Relaxed structures: I41/amd ScVO4(100) on P-3m1 TiS2(0001)

1 cell of ScVO4(100) on 4 of TiS2(0001), with [001] along [1-100]; the film is strained by +0.7% and −3.4% in the plane and +1.3% along its normal. The learned potential PET-MAD placed the film on the substrate, for up to three pairs of terminations. DFT then relaxed up to 6 Å on each side of the interface, with the rest of the substrate held and the rest of the film rigid, and the same atoms of each slab alone.

The interface (48 O, 32 S, 12 Sc, 16 Ti and 12 V atoms), relaxed in r2SCAN+rVV10:
120
Lattice="0 5.9101 0 -6.8243 0 0 0 0 56" pbc="T T F"
S -5.12 0.979 7.045
S -1.708 0.979 7.045
S -3.414 3.934 7.045
S -0.002 3.934 7.045
Ti -5.123 2.942 8.456
Ti -1.711 2.942 8.456
Ti -3.417 5.897 8.456
Ti -0.005 5.897 8.456
S -3.414 1.965 9.861
S -0.002 1.965 9.861
S -5.12 4.92 9.861
S -1.708 4.92 9.861
S -5.118 0.985 12.771
S -1.706 0.985 12.771
S -3.412 3.94 12.771
S 0 3.94 12.771
Ti -3.412 0 14.177
Ti 0 0 14.177
Ti -5.118 2.955 14.177
Ti -1.706 2.955 14.177
S -3.412 1.97 15.584
S 0 1.97 15.584
S -5.118 4.925 15.584
S -1.706 4.925 15.584
S -5.118 0.985 18.495
S -1.706 0.985 18.495
S -3.412 3.94 18.495
S 0 3.94 18.495
Ti -3.412 0 19.901
Ti 0 0 19.901
Ti -5.118 2.955 19.901
Ti -1.706 2.955 19.901
S -3.412 1.97 21.308
S 0 1.97 21.308
S -5.118 4.925 21.308
S -1.706 4.925 21.308
S -5.124 0.982 24.207
S -1.715 0.982 24.207
S -3.419 3.903 24.225
S -0.007 3.899 24.218
Ti -5.127 2.946 25.643
Ti -1.712 2.946 25.643
Ti -3.419 5.885 25.591
Ti -0.007 5.88 25.588
S -5.13 4.915 26.987
S -1.709 4.915 26.987
S -3.419 1.936 27.061
S -0.007 1.934 27.053
O -0.007 4.091 29.376
O -3.422 5.127 29.386
O -5.539 0.522 30.484
O -1.302 0.523 30.477
O -4.716 2.787 30.501
O -2.127 2.786 30.495
V -3.421 3.918 30.538
V -0.009 5.298 30.528
Sc -3.42 0.926 30.671
Sc -0.009 2.38 30.662
O -0.015 4.331 31.933
O -3.415 4.89 31.94
O -3.421 1.306 32.716
O -0.011 2 32.711
V -0.008 0.915 34.023
V -3.424 2.391 34.027
O -2.103 3.446 34.039
O -4.736 3.457 34.025
Sc -0.009 3.881 34.01
Sc -3.423 5.336 34.014
O -5.521 5.758 34.024
O -1.329 5.769 34.038
O -3.449 1.332 35.341
O -6.808 1.972 35.339
O -0.026 4.28 36.117
O -3.405 4.93 36.118
O -5.51 0.498 37.446
O -1.311 0.496 37.439
Sc -3.421 0.919 37.445
Sc -0.014 2.38 37.445
O -4.748 2.803 37.449
O -2.12 2.806 37.442
V -3.429 3.874 37.445
V -0.003 5.337 37.443
O -0.036 4.287 38.774
O -3.396 4.927 38.771
O -3.438 1.325 39.55
O -6.817 1.975 39.551
V -0.017 0.919 40.877
V -3.415 2.382 40.876
O -4.724 3.451 40.872
O -2.097 3.453 40.879
Sc -0.009 3.874 40.877
Sc -3.426 5.335 40.878
O -5.532 5.761 40.874
O -1.336 5.758 40.882
O -3.449 1.332 42.206
O -6.808 1.972 42.204
O -0.026 4.28 42.983
O -3.405 4.93 42.983
O -5.518 0.492 44.293
O -1.322 0.5 44.292
Sc -3.421 0.929 44.32
Sc -0.01 2.373 44.318
O -4.739 2.81 44.296
O -2.11 2.801 44.295
V -3.421 3.868 44.294
V -0.011 5.344 44.292
O -0.014 4.263 45.605
O -3.418 4.951 45.605
O -3.419 1.354 46.412
O -0.007 1.947 46.411
Sc -0.01 3.854 47.634
Sc -3.422 5.35 47.636
V -0.007 0.961 47.817
V -3.42 2.337 47.819
O -4.711 3.471 47.852
O -2.13 3.473 47.859
O -5.541 5.735 47.853
O -1.3 5.74 47.854
O -3.425 1.128 48.967
O -0.008 2.169 48.965

The strained slab of I41/amd ScVO4(100) alone (48 O, 12 Sc and 12 V atoms), relaxed in r2SCAN+rVV10:
72
Lattice="0 5.9101 0 -6.8243 0 0 0 0 33.6" pbc="T T F"
O -0.009 4.075 6.992
O -3.424 5.116 6.993
O -5.543 0.511 8.122
O -1.302 0.511 8.117
O -4.715 2.773 8.124
O -2.132 2.77 8.118
V -3.422 3.91 8.143
V -0.011 5.282 8.142
Sc -3.422 0.899 8.32
Sc -0.011 2.382 8.318
O -0.016 4.31 9.553
O -3.417 4.884 9.553
O -3.422 1.29 10.36
O -0.012 1.993 10.358
Sc -0.011 3.872 11.639
Sc -3.424 5.322 11.639
V -0.009 0.904 11.665
V -3.425 2.381 11.666
O -4.737 3.448 11.658
O -2.105 3.438 11.672
O -5.522 5.747 11.659
O -1.329 5.756 11.673
O -3.45 1.323 12.98
O -6.81 1.963 12.977
O -0.027 4.271 13.756
O -3.407 4.921 13.757
O -5.511 0.489 15.085
O -1.313 0.487 15.078
Sc -3.422 0.91 15.083
Sc -0.015 2.371 15.084
O -4.749 2.794 15.088
O -2.121 2.797 15.081
V -3.43 3.865 15.083
V -0.004 5.328 15.082
O -0.038 4.278 16.412
O -3.397 4.918 16.41
O -3.44 1.316 17.189
O -6.819 1.966 17.189
V -0.018 0.91 18.516
V -3.417 2.373 18.515
O -4.725 3.442 18.511
O -2.099 3.444 18.517
Sc -0.01 3.865 18.516
Sc -3.427 5.326 18.516
O -1.337 5.749 18.521
O -5.533 5.752 18.513
O -3.45 1.323 19.845
O -6.81 1.963 19.843
O -0.027 4.271 20.621
O -3.407 4.921 20.622
O -5.519 0.483 21.931
O -1.323 0.491 21.93
O -4.74 2.801 21.935
O -2.111 2.792 21.934
V -3.422 3.859 21.933
V -0.012 5.335 21.93
Sc -3.422 0.92 21.959
Sc -0.012 2.365 21.956
O -0.016 4.254 23.244
O -3.419 4.942 23.244
O -0.009 1.939 24.05
O -3.42 1.345 24.05
Sc -0.011 3.845 25.273
Sc -3.423 5.341 25.275
V -0.008 0.952 25.456
V -3.421 2.328 25.457
O -4.713 3.462 25.49
O -2.131 3.464 25.498
O -5.543 5.727 25.492
O -1.301 5.731 25.493
O -3.426 1.119 26.606
O -0.01 2.161 26.604
